Relaxed structures: Fm-3m YB12(110) on Fm-3m SrO(100)

2 cells of YB12(110) on 6 of SrO(100), with [001] along [011]; the film is strained by +3.1% and −2.8% in the plane and +0.6% along its normal. The learned potential PET-MAD placed the film on the substrate, for up to three pairs of terminations. DFT then relaxed up to 6 Å on each side of the interface, with the rest of the substrate held and the rest of the film rigid, and the same atoms of each slab alone.

The interface (96 B, 42 O, 42 Sr and 8 Y atoms), relaxed in r2SCAN+rVV10:
188
Lattice="7.2816 0 0 0 10.9224 0 0 0 40.32" pbc="T T F"
Sr 0 0 6.608
Sr 3.64 0 6.608
Sr 0 3.641 6.608
Sr 3.64 3.641 6.608
Sr 0 7.282 6.608
Sr 3.64 7.282 6.608
O 1.819 1.816 6.678
O 5.46 1.816 6.678
O 1.819 5.457 6.678
O 5.46 5.457 6.678
O 1.819 9.098 6.678
O 5.46 9.098 6.678
O 3.639 0.001 9.159
O 7.28 0.001 9.159
Sr 1.821 1.822 9.158
Sr 5.462 1.822 9.158
O 3.639 3.642 9.159
O 7.28 3.642 9.159
Sr 1.821 5.463 9.158
Sr 5.462 5.463 9.158
O 3.639 7.283 9.159
O 7.28 7.283 9.159
Sr 1.821 9.104 9.158
Sr 5.462 9.104 9.158
Sr 0 0 11.739
Sr 3.641 0 11.739
O 1.82 1.82 11.739
O 5.461 1.82 11.739
Sr 0 3.641 11.739
Sr 3.641 3.641 11.739
O 1.82 5.461 11.739
O 5.461 5.461 11.739
Sr 0 7.282 11.739
Sr 3.641 7.282 11.739
O 1.82 9.102 11.739
O 5.461 9.102 11.739
O 0 0 14.313
O 3.641 0 14.313
Sr 1.82 1.82 14.313
Sr 5.461 1.82 14.313
O 0 3.641 14.313
O 3.641 3.641 14.313
Sr 1.82 5.461 14.313
Sr 5.461 5.461 14.313
O 0 7.282 14.313
O 3.641 7.282 14.313
Sr 1.82 9.102 14.313
Sr 5.461 9.102 14.313
Sr 0 0 16.888
Sr 3.641 0 16.888
O 1.82 1.82 16.888
O 5.461 1.82 16.888
Sr 0 3.641 16.888
Sr 3.641 3.641 16.888
O 1.82 5.461 16.888
O 5.461 5.461 16.888
Sr 0 7.282 16.888
Sr 3.641 7.282 16.888
O 1.82 9.102 16.888
O 5.461 9.102 16.888
Sr 1.821 1.807 19.434
O 0.016 3.672 19.447
O 3.626 3.672 19.447
Sr 1.821 5.433 19.362
Sr 5.462 5.437 19.417
Sr 5.462 1.83 19.493
O 0.089 7.287 19.466
O 3.553 7.287 19.466
Sr 5.462 9.094 19.498
Sr 1.821 9.161 19.471
O 3.691 10.884 19.495
O 7.232 10.884 19.495
O 1.821 1.826 21.73
O 5.462 5.559 21.761
Sr 0.043 7.214 21.953
Sr 3.599 7.214 21.953
O 5.462 1.934 22.099
Sr 0.052 3.679 22.099
Sr 3.59 3.679 22.099
O 5.462 8.821 22.079
Sr 3.664 0.059 22.178
Sr 7.26 0.059 22.178
O 1.821 9.148 22.188
O 1.821 5.545 22.391
B 1.821 9.506 23.642
B 1.822 5.53 23.893
B 1.822 0.209 24.204
Y 5.462 2.026 24.347
Y 5.462 7.921 24.273
B 1.821 3.871 24.474
B 0.442 3.031 24.927
B 3.201 3.032 24.927
B 0.867 6.736 25.006
B 2.776 6.737 25.006
B 0.789 8.605 24.963
B 2.854 8.606 24.963
B 0.789 1.285 25.081
B 2.855 1.286 25.08
B 5.463 5.354 25.124
B 5.463 10.499 25.055
B 4.459 4.01 25.765
B 6.466 4.009 25.765
B 4.161 9.499 25.831
B 6.764 9.499 25.831
B 1.822 2.536 25.904
B 4.052 5.842 25.921
B 6.873 5.842 25.923
B 4.123 0.348 25.966
B 6.802 0.348 25.967
B 1.822 7.718 26.06
B 5.462 6.731 26.602
B 5.463 8.546 26.652
B 5.462 1.271 26.848
B 5.462 3.054 26.835
Y 1.822 5.022 26.883
Y 1.821 10.319 26.917
B 1.822 2.428 27.643
B 4.16 0.433 27.734
B 6.763 0.435 27.735
B 4.297 4.066 27.706
B 6.629 4.068 27.705
B 4.224 5.905 27.718
B 6.7 5.907 27.719
B 1.822 7.753 27.736
B 4.336 9.491 27.706
B 6.589 9.493 27.706
B 2.962 1.332 28.549
B 0.68 1.334 28.551
B 0.536 3.195 28.577
B 3.109 3.193 28.578
B 5.463 5.077 28.646
B 0.595 6.797 28.606
B 3.047 6.796 28.604
B 0.52 8.616 28.582
B 3.125 8.614 28.583
B 5.462 10.556 28.637
B 1.82 0.351 29.495
Y 5.462 2.213 29.5
B 1.824 4.074 29.498
B 1.82 5.812 29.495
Y 5.462 7.674 29.5
B 1.824 9.535 29.498
B 0.491 3.135 30.342
B 3.153 3.137 30.345
B 0.491 8.597 30.342
B 3.153 8.598 30.345
B 0.659 1.309 30.412
B 2.984 1.311 30.407
B 5.461 5.074 30.381
B 0.659 6.77 30.412
B 2.984 6.772 30.407
B 5.461 10.535 30.381
B 1.821 2.436 31.184
B 4.376 3.999 31.233
B 6.55 4 31.228
B 1.821 7.898 31.184
B 4.376 9.46 31.233
B 6.55 9.461 31.228
B 4.162 0.39 31.293
B 6.764 0.387 31.297
B 6.764 5.848 31.297
B 4.162 5.851 31.293
Y 1.822 4.93 32.091
Y 1.822 10.391 32.091
B 5.461 1.239 32.347
B 5.466 2.977 32.266
B 5.461 6.7 32.347
B 5.466 8.438 32.266
B 1.82 2.543 32.892
B 1.82 8.004 32.892
B 4.004 0.447 33.105
B 6.923 0.452 33.112
B 4.004 5.909 33.105
B 6.923 5.914 33.112
B 4.469 4.04 33.238
B 6.451 4.04 33.24
B 4.469 9.501 33.238
B 6.451 9.501 33.24
B 0.305 2.898 33.624
B 3.33 2.901 33.636
B 0.305 8.359 33.624
B 3.33 8.362 33.636
B 5.463 5.43 33.666
B 5.463 10.891 33.666
B 0.965 1.347 33.794
B 2.683 1.349 33.796
B 0.965 6.808 33.794
B 2.683 6.81 33.796

The strained slab of Fm-3m YB12(110) alone (96 B and 8 Y atoms), relaxed in r2SCAN+rVV10:
104
Lattice="7.2816 0 0 0 10.9224 0 0 0 23.04" pbc="T T F"
Y 5.464 2.097 6.664
Y 5.464 7.551 6.665
B 1.818 0.043 6.946
B 1.819 5.509 6.945
B 1.822 3.866 6.953
B 1.822 9.325 6.961
B 0.447 3.006 7.401
B 3.197 3.005 7.399
B 5.463 5.195 7.449
B 0.44 8.469 7.403
B 3.203 8.468 7.401
B 5.463 10.663 7.451
B 0.846 1.321 7.575
B 2.798 1.321 7.576
B 0.843 6.785 7.571
B 2.801 6.785 7.572
B 4.471 3.95 8.198
B 6.455 3.951 8.199
B 4.477 9.409 8.195
B 6.448 9.41 8.196
B 4.101 0.316 8.382
B 6.824 0.316 8.382
B 1.822 2.514 8.405
B 4.103 5.779 8.379
B 6.822 5.778 8.379
B 1.822 7.99 8.393
B 5.462 1.242 9.156
B 5.463 2.98 9.249
B 5.462 6.703 9.162
B 5.463 8.442 9.254
Y 1.821 4.892 9.422
Y 1.821 10.366 9.428
B 1.822 2.365 10.121
B 1.822 7.83 10.113
B 4.181 0.402 10.153
B 6.743 0.402 10.153
B 4.324 4.016 10.154
B 6.601 4.017 10.153
B 4.177 5.86 10.151
B 6.748 5.862 10.151
B 4.32 9.48 10.151
B 6.605 9.481 10.151
B 0.662 1.312 11.008
B 2.98 1.311 11.006
B 0.524 3.152 11.028
B 3.12 3.151 11.029
B 0.668 6.773 11.004
B 2.974 6.772 11.002
B 0.527 8.613 11.025
B 3.118 8.613 11.026
B 5.462 5.064 11.08
B 5.463 10.52 11.082
B 1.82 0.321 11.946
B 1.824 4.044 11.949
B 1.82 5.782 11.946
B 1.824 9.505 11.949
Y 5.462 2.183 11.952
Y 5.462 7.644 11.952
B 0.491 3.106 12.793
B 3.153 3.107 12.796
B 5.461 5.044 12.832
B 0.491 8.567 12.793
B 3.153 8.569 12.796
B 5.461 10.505 12.832
B 0.659 1.279 12.863
B 2.984 1.281 12.858
B 0.659 6.74 12.863
B 2.984 6.742 12.858
B 1.821 2.407 13.635
B 1.821 7.868 13.635
B 4.162 0.36 13.744
B 6.764 0.357 13.748
B 4.376 3.969 13.684
B 6.55 3.97 13.679
B 4.162 5.821 13.744
B 6.764 5.818 13.748
B 4.376 9.431 13.684
B 6.55 9.431 13.679
Y 1.822 4.9 14.542
Y 1.822 10.362 14.542
B 5.466 2.947 14.717
B 5.466 8.408 14.717
B 5.461 1.209 14.798
B 5.461 6.67 14.798
B 1.82 2.513 15.344
B 1.82 7.974 15.344
B 4.004 0.417 15.556
B 6.923 0.423 15.563
B 4.004 5.879 15.556
B 6.923 5.884 15.563
B 4.469 4.01 15.689
B 6.451 4.01 15.691
B 4.469 9.471 15.689
B 6.451 9.471 15.691
B 0.305 2.868 16.075
B 3.33 2.871 16.087
B 5.463 5.4 16.117
B 0.305 8.329 16.075
B 3.33 8.332 16.087
B 5.463 10.861 16.117
B 0.965 1.317 16.245
B 2.683 1.319 16.247
B 0.965 6.779 16.245
B 2.683 6.78 16.247

The interface (96 B, 42 O, 42 Sr and 8 Y atoms), relaxed in r2SCAN+rVV10:
188
Lattice="7.2816 0 0 0 10.9224 0 0 0 40.96" pbc="T T F"
Sr 0 0 6.626
Sr 3.64 0 6.626
Sr 0 3.641 6.626
Sr 3.64 3.641 6.626
Sr 0 7.282 6.626
Sr 3.64 7.282 6.626
O 1.819 1.816 6.697
O 5.46 1.816 6.697
O 1.819 5.457 6.697
O 5.46 5.457 6.697
O 1.819 9.098 6.697
O 5.46 9.098 6.697
O 3.639 0.001 9.178
O 7.28 0.001 9.178
Sr 1.821 1.822 9.176
Sr 5.462 1.822 9.176
O 3.639 3.642 9.178
O 7.28 3.642 9.178
Sr 1.821 5.463 9.176
Sr 5.462 5.463 9.176
O 3.639 7.283 9.178
O 7.28 7.283 9.178
Sr 1.821 9.104 9.176
Sr 5.462 9.104 9.176
Sr 0 0 11.758
Sr 3.641 0 11.758
O 1.82 1.82 11.758
O 5.461 1.82 11.758
Sr 0 3.641 11.758
Sr 3.641 3.641 11.758
O 1.82 5.461 11.758
O 5.461 5.461 11.758
Sr 0 7.282 11.758
Sr 3.641 7.282 11.758
O 1.82 9.102 11.758
O 5.461 9.102 11.758
O 0 0 14.332
O 3.641 0 14.332
Sr 1.82 1.82 14.332
Sr 5.461 1.82 14.332
O 0 3.641 14.332
O 3.641 3.641 14.332
Sr 1.82 5.461 14.332
Sr 5.461 5.461 14.332
O 0 7.282 14.332
O 3.641 7.282 14.332
Sr 1.82 9.102 14.332
Sr 5.461 9.102 14.332
Sr 0 0 16.907
Sr 3.641 0 16.907
O 1.82 1.82 16.907
O 5.461 1.82 16.907
Sr 0 3.641 16.907
Sr 3.641 3.641 16.907
O 1.82 5.461 16.907
O 5.461 5.461 16.907
Sr 0 7.282 16.907
Sr 3.641 7.282 16.907
O 1.82 9.102 16.907
O 5.461 9.102 16.907
Sr 1.804 1.811 19.373
Sr 5.444 5.465 19.391
Sr 5.47 9.067 19.435
O 0.068 0.041 19.485
O 3.576 0.033 19.486
Sr 5.455 1.794 19.511
O 3.632 3.628 19.529
Sr 1.828 5.476 19.52
O 3.689 7.223 19.458
O 7.24 7.219 19.479
Sr 1.841 9.087 19.493
O 7.26 3.632 19.556
O 5.508 9.03 21.751
O 5.393 1.787 21.879
O 1.819 5.415 21.889
O 1.847 9.102 21.895
Sr 0.073 7.377 22.13
Sr 3.823 10.739 22.117
Sr 3.458 3.523 22.189
Sr 7.15 3.681 22.194
Sr 7.258 10.824 22.205
Sr 3.57 7.343 22.38
O 1.467 2.055 23.008
O 5.757 5.626 23.014
B 1.32 2.128 24.425
B 6.088 5.523 24.386
B 4.019 9.128 24.714
B 5.769 9.138 24.672
B 4.011 3.635 24.793
B 5.697 3.585 24.809
B 3.483 5.217 24.804
B 1.266 7.695 24.851
B 3.491 10.662 24.912
B 6.261 10.704 24.865
B 0.109 6.358 25.238
B 0.08 0.948 25.306
B 2.428 0.931 25.333
B 7.118 2.725 25.305
B 2.376 6.382 25.254
B 2.677 2.703 25.423
B 2.72 8.197 25.426
B 7.078 8.19 25.384
B 4.937 4.864 25.604
B 4.907 10.218 25.73
B 1.251 3.578 25.976
B 1.259 9.046 26.015
B 1.248 5.323 26.087
B 1.254 10.807 26.083
Y 4.891 1.696 26.388
Y 4.895 7.271 26.391
B 0.019 2.711 27.113
B 0.226 0.825 27.242
B 2.292 0.829 27.245
B 2.487 2.72 27.172
B 0.228 6.272 27.221
B 2.293 6.282 27.231
B 0.005 8.183 27.192
B 2.512 8.182 27.208
B 4.947 4.79 27.301
B 4.903 10.19 27.388
B 1.259 1.921 28.128
B 3.723 3.621 28.061
B 6.097 3.605 28.056
B 3.547 5.446 28.116
B 6.295 5.437 28.145
B 1.256 7.387 28.108
B 3.692 9.079 28.103
B 6.117 9.078 28.098
B 3.525 10.902 28.155
B 6.28 10.898 28.154
B 4.905 0.852 28.919
B 4.908 6.319 28.897
B 4.905 2.661 28.985
B 4.908 8.123 28.985
Y 1.27 4.482 29.075
Y 1.26 9.957 29.089
B 1.265 1.798 29.861
B 3.645 3.617 29.891
B 6.168 3.618 29.888
B 3.648 5.443 29.891
B 6.166 5.445 29.893
B 1.265 7.259 29.861
B 3.645 9.078 29.891
B 6.168 9.079 29.888
B 3.648 10.905 29.891
B 6.166 10.906 29.893
B 4.907 4.527 30.731
B 4.907 9.989 30.731
B 0.072 0.869 30.774
B 2.461 0.869 30.773
B 0.077 2.735 30.772
B 2.456 2.733 30.773
B 0.072 6.33 30.774
B 2.461 6.33 30.773
B 0.077 8.196 30.772
B 2.456 8.194 30.773
Y 4.908 1.799 31.603
Y 4.908 7.26 31.603
B 1.266 3.634 31.789
B 1.267 5.433 31.786
B 1.266 9.095 31.789
B 1.267 10.894 31.786
B 4.907 4.523 32.374
B 4.907 9.984 32.374
B 2.595 0.888 32.623
B 7.221 0.888 32.626
B 2.588 2.709 32.625
B 7.227 2.71 32.626
B 2.595 6.349 32.623
B 7.221 6.35 32.626
B 2.588 8.17 32.625
B 7.227 8.171 32.626
B 1.267 1.789 33.339
B 1.267 7.25 33.339
B 3.879 3.62 33.465
B 5.936 3.621 33.466
B 3.887 5.435 33.463
B 5.931 5.435 33.464
B 3.879 9.081 33.465
B 5.936 9.082 33.466
B 3.887 10.896 33.463
B 5.931 10.896 33.464
Y 1.266 4.531 34.146
Y 1.266 9.992 34.146
B 4.908 0.995 34.399
B 4.908 2.599 34.396
B 4.908 6.457 34.399
B 4.908 8.06 34.396

The strained slab of Fm-3m YB12(110) alone (96 B and 8 Y atoms), relaxed in r2SCAN+rVV10:
104
Lattice="7.2816 0 0 0 10.9224 0 0 0 23.04" pbc="T T F"
B 4.036 5.403 6.642
B 5.764 5.403 6.643
B 4.036 10.864 6.643
B 5.764 10.864 6.643
B 3.486 3.835 6.767
B 6.314 3.835 6.767
B 3.486 9.296 6.767
B 6.314 9.296 6.767
B 1.259 1.386 6.885
B 1.259 6.847 6.885
B 0.157 2.712 7.253
B 2.362 2.712 7.253
B 0.157 8.174 7.253
B 2.362 8.173 7.253
B 2.733 0.845 7.367
B 7.067 0.846 7.367
B 2.733 6.307 7.367
B 7.067 6.307 7.367
B 4.9 4.218 7.609
B 4.9 9.68 7.609
B 1.259 0.024 8.027
B 1.259 5.485 8.027
B 1.259 3.745 8.132
B 1.259 9.207 8.132
Y 4.9 1.846 8.289
Y 4.9 7.307 8.289
B 2.547 0.902 9.157
B 7.253 0.902 9.158
B 0.222 2.773 9.224
B 2.296 2.774 9.225
B 2.547 6.363 9.157
B 7.253 6.363 9.158
B 0.222 8.235 9.225
B 2.296 8.235 9.225
B 4.9 4.277 9.301
B 4.9 9.738 9.301
B 3.745 5.445 10.047
B 6.056 5.444 10.047
B 3.745 10.906 10.047
B 6.055 10.906 10.047
B 1.259 1.651 10.085
B 3.531 3.614 10.123
B 6.269 3.614 10.121
B 1.259 7.112 10.085
B 3.531 9.076 10.123
B 6.269 9.075 10.121
B 4.9 2.736 10.892
B 4.9 8.198 10.892
B 4.9 0.94 10.982
Y 1.259 4.579 11.033
B 4.9 6.401 10.982
Y 1.259 10.04 11.033
B 1.258 1.786 11.836
B 1.258 7.247 11.836
B 3.639 3.605 11.866
B 6.162 3.606 11.863
B 3.641 5.431 11.866
B 6.16 5.433 11.868
B 3.639 9.066 11.866
B 6.162 9.067 11.863
B 3.641 10.893 11.866
B 6.16 10.894 11.868
B 0.065 0.857 12.749
B 2.454 0.857 12.748
B 0.07 2.723 12.747
B 2.45 2.721 12.748
B 4.9 4.516 12.706
B 0.065 6.319 12.749
B 2.454 6.318 12.748
B 0.07 8.184 12.747
B 2.45 8.182 12.748
B 4.9 9.977 12.706
Y 4.901 1.787 13.578
Y 4.901 7.248 13.578
B 1.259 3.622 13.764
B 1.26 5.421 13.761
B 1.259 9.083 13.764
B 1.26 10.882 13.761
B 4.9 4.511 14.349
B 4.9 9.973 14.349
B 2.588 0.876 14.599
B 7.215 0.876 14.601
B 2.581 2.697 14.601
B 7.22 2.698 14.601
B 2.588 6.338 14.599
B 7.215 6.338 14.601
B 2.581 8.159 14.601
B 7.22 8.159 14.601
B 1.26 1.777 15.314
B 1.26 7.239 15.314
B 3.872 3.608 15.44
B 5.929 3.609 15.441
B 3.88 5.423 15.438
B 5.924 5.423 15.439
B 3.872 9.069 15.44
B 5.929 9.071 15.441
B 3.88 10.884 15.438
B 5.924 10.884 15.439
Y 1.259 4.519 16.121
Y 1.259 9.98 16.121
B 4.901 0.983 16.374
B 4.901 2.587 16.371
B 4.901 6.445 16.374
B 4.901 8.049 16.371

The interface (96 B, 42 O, 42 Sr and 8 Y atoms), relaxed in r2SCAN+rVV10:
188
Lattice="7.2816 0 0 0 10.9224 0 0 0 43.2" pbc="T T F"
Sr 0 0 7.511
Sr 3.64 0 7.511
Sr 0 3.641 7.511
Sr 3.64 3.641 7.511
Sr 0 7.282 7.511
Sr 3.64 7.282 7.511
O 1.819 1.816 7.582
O 5.46 1.816 7.582
O 1.819 5.457 7.582
O 5.46 5.457 7.582
O 1.819 9.098 7.582
O 5.46 9.098 7.582
O 3.639 0.001 10.062
O 7.28 0.001 10.062
Sr 1.821 1.822 10.061
Sr 5.462 1.822 10.061
O 3.639 3.642 10.062
O 7.28 3.642 10.062
Sr 1.821 5.463 10.061
Sr 5.462 5.463 10.061
O 3.639 7.283 10.062
O 7.28 7.283 10.062
Sr 1.821 9.104 10.061
Sr 5.462 9.104 10.061
Sr 0 0 12.642
Sr 3.641 0 12.642
O 1.82 1.82 12.642
O 5.461 1.82 12.642
Sr 0 3.641 12.642
Sr 3.641 3.641 12.642
O 1.82 5.461 12.642
O 5.461 5.461 12.642
Sr 0 7.282 12.642
Sr 3.641 7.282 12.642
O 1.82 9.102 12.642
O 5.461 9.102 12.642
O 0 0 15.217
O 3.641 0 15.217
Sr 1.82 1.82 15.217
Sr 5.461 1.82 15.217
O 0 3.641 15.217
O 3.641 3.641 15.217
Sr 1.82 5.461 15.217
Sr 5.461 5.461 15.217
O 0 7.282 15.217
O 3.641 7.282 15.217
Sr 1.82 9.102 15.217
Sr 5.461 9.102 15.217
Sr 0 0 17.791
Sr 3.641 0 17.791
O 1.82 1.82 17.791
O 5.461 1.82 17.791
Sr 0 3.641 17.791
Sr 3.641 3.641 17.791
O 1.82 5.461 17.791
O 5.461 5.461 17.791
Sr 0 7.282 17.791
Sr 3.641 7.282 17.791
O 1.82 9.102 17.791
O 5.461 9.102 17.791
O 7.252 0.004 20.332
Sr 1.831 1.834 20.306
Sr 1.82 5.481 20.319
Sr 1.844 9.096 20.331
O 3.636 0.02 20.386
Sr 5.441 1.81 20.387
O 3.653 3.632 20.364
O 7.221 3.663 20.401
Sr 5.407 5.47 20.383
O 3.659 7.294 20.382
O 7.212 7.288 20.398
Sr 5.424 9.129 20.392
O 1.752 1.881 22.72
O 1.753 5.488 22.695
O 1.787 9.067 22.742
Sr 0.208 0.032 22.843
Sr 0.084 3.703 22.92
Sr 0.077 7.288 22.93
O 5.592 1.722 23.012
Sr 3.425 3.617 23.032
O 5.3 5.383 23.006
O 5.493 9.327 22.979
Sr 3.396 0.045 23.193
Sr 3.397 7.263 23.184
B 5.614 9.661 24.326
B 5.521 1.475 24.404
B 5.378 5.254 24.441
B 5.644 6.856 25.243
B 6.205 10.914 25.292
B 4.533 2.396 25.429
B 4.42 4.109 25.443
B 6.69 5.66 25.443
B 4.385 9.72 25.496
B 4.585 8.009 25.566
B 3.337 5.134 26.299
B 3.247 10.569 26.325
B 3.308 1.413 26.394
Y 6.941 3.21 26.434
B 3.321 6.887 26.432
Y 7.006 8.638 26.476
B 6.841 0.256 27.006
B 1.974 2.292 27.082
B 6.932 5.721 27.133
B 1.997 7.755 27.118
B 4.67 2.24 27.19
B 2.183 4.05 27.157
B 4.478 4.061 27.241
B 2.155 9.521 27.204
B 4.711 7.676 27.28
B 4.52 9.47 27.253
B 0.722 1.348 27.913
B 5.889 1.333 27.996
B 0.782 6.799 27.996
B 0.893 10.398 28.047
B 3.334 2.946 28.062
B 0.962 4.931 28.068
B 5.701 4.925 28.127
B 5.906 6.777 28.095
B 3.331 8.418 28.087
B 5.714 10.366 28.121
Y 3.31 0.395 28.91
Y 3.321 5.862 28.93
B 6.967 2.246 29.04
B 6.975 4.005 29.016
B 6.989 7.704 29.086
B 6.969 9.463 29.06
B 0.934 1.251 29.817
B 5.716 1.25 29.847
B 3.327 3.025 29.787
B 0.967 4.917 29.849
B 3.329 8.479 29.798
B 0.967 10.387 29.836
B 5.702 4.91 29.88
B 0.945 6.707 29.851
B 5.73 6.71 29.885
B 5.686 10.375 29.878
B 6.965 0.332 30.734
B 2.126 2.131 30.731
B 4.528 2.123 30.729
B 2.136 3.991 30.703
B 4.53 3.982 30.73
B 6.965 5.793 30.734
B 2.126 7.592 30.731
B 4.528 7.584 30.729
B 4.53 9.443 30.73
B 2.136 9.452 30.703
Y 6.959 3.05 31.606
Y 6.959 8.512 31.606
B 3.338 1.187 31.707
B 3.334 4.894 31.728
B 3.338 6.648 31.707
B 3.334 10.355 31.728
B 6.961 0.355 32.387
B 6.961 5.816 32.387
B 2.074 2.123 32.538
B 2.021 3.927 32.482
B 4.643 3.962 32.544
B 2.074 7.584 32.538
B 2.021 9.388 32.482
B 4.643 9.423 32.544
B 4.609 2.147 32.55
B 4.609 7.608 32.55
B 0.764 4.835 33.29
B 0.764 10.296 33.29
B 0.834 1.2 33.376
B 5.854 1.246 33.4
B 3.339 3.104 33.396
B 5.882 4.88 33.379
B 0.834 6.661 33.376
B 5.854 6.707 33.4
B 3.339 8.565 33.396
B 5.882 10.341 33.379
Y 3.346 0.36 34.296
Y 3.346 5.821 34.296
B 6.867 2.21 34.447
B 6.907 3.909 34.432
B 6.867 7.671 34.447
B 6.907 9.37 34.432
B 3.133 3.06 35.067
B 3.133 8.521 35.067
B 0.769 5.048 35.15
B 0.769 10.509 35.15
B 0.749 1.216 35.289
B 0.749 6.678 35.289
B 1.849 3.919 35.498
B 1.849 9.381 35.498
B 1.951 2.236 35.667
B 1.951 7.697 35.667

The strained slab of Fm-3m YB12(110) alone (96 B and 8 Y atoms), relaxed in r2SCAN+rVV10:
104
Lattice="7.2816 0 0 0 10.9224 0 0 0 24" pbc="T T F"
B 5.664 4.931 6.644
B 5.664 10.392 6.644
B 4.306 0.363 7.031
B 4.306 5.824 7.032
B 5.936 0.92 7.147
B 4.53 2.11 7.141
B 4.512 3.829 7.107
B 5.935 6.382 7.147
B 4.53 7.571 7.142
B 4.512 9.291 7.107
B 3.194 1.257 7.857
B 3.194 4.822 7.938
B 3.193 6.718 7.857
B 3.195 10.284 7.938
Y 6.909 3.129 8.029
Y 6.91 8.59 8.028
B 6.711 0.602 8.83
B 1.953 4.053 8.796
B 6.711 6.063 8.829
B 1.953 9.515 8.796
B 2.12 2.187 8.869
B 4.515 3.961 8.94
B 2.12 7.648 8.87
B 4.515 9.422 8.94
B 4.264 2.182 9.028
B 4.264 7.643 9.028
B 0.667 4.944 9.637
B 0.667 10.405 9.637
B 0.832 1.335 9.727
B 5.704 4.917 9.732
B 0.832 6.796 9.727
B 5.704 10.378 9.732
B 3.17 3.239 9.846
B 3.17 8.701 9.846
B 5.483 1.303 9.874
B 5.483 6.764 9.874
Y 3.166 0.365 10.646
B 6.832 2.24 10.648
Y 3.166 5.827 10.646
B 6.832 7.701 10.647
B 6.848 4.001 10.695
B 6.848 9.463 10.695
B 0.8 1.344 11.549
B 3.182 3.198 11.535
B 0.784 4.995 11.529
B 0.8 6.805 11.549
B 3.182 8.659 11.535
B 0.784 10.457 11.53
B 5.574 1.351 11.599
B 5.591 4.989 11.551
B 5.574 6.812 11.598
B 5.591 10.45 11.551
B 6.821 0.455 12.448
B 4.384 2.246 12.443
B 1.981 2.254 12.445
B 1.992 4.114 12.416
B 4.386 4.105 12.443
B 6.821 5.916 12.448
B 1.981 7.715 12.445
B 4.384 7.707 12.443
B 1.992 9.575 12.416
B 4.386 9.566 12.443
Y 6.814 3.173 13.32
Y 6.814 8.635 13.32
B 3.194 1.31 13.421
B 3.19 5.016 13.442
B 3.194 6.771 13.421
B 3.19 10.478 13.442
B 6.817 0.478 14.1
B 6.817 5.939 14.1
B 1.877 4.05 14.196
B 1.877 9.511 14.196
B 1.93 2.245 14.252
B 4.465 2.27 14.264
B 4.498 4.085 14.257
B 1.93 7.707 14.252
B 4.465 7.731 14.264
B 4.498 9.546 14.257
B 0.62 4.958 15.004
B 0.62 10.419 15.004
B 0.69 1.323 15.09
B 5.71 1.369 15.114
B 3.195 3.227 15.11
B 5.737 5.003 15.093
B 0.69 6.784 15.09
B 5.71 6.83 15.114
B 3.195 8.688 15.11
B 5.737 10.464 15.093
Y 3.202 0.483 16.01
Y 3.202 5.944 16.01
B 6.763 4.032 16.146
B 6.763 9.493 16.146
B 6.722 2.333 16.161
B 6.722 7.794 16.161
B 2.989 3.183 16.781
B 2.989 8.644 16.781
B 0.624 5.171 16.864
B 0.624 10.632 16.864
B 0.605 1.339 17.003
B 0.605 6.801 17.003
B 1.705 4.042 17.211
B 1.705 9.504 17.211
B 1.806 2.359 17.38
B 1.806 7.82 17.38
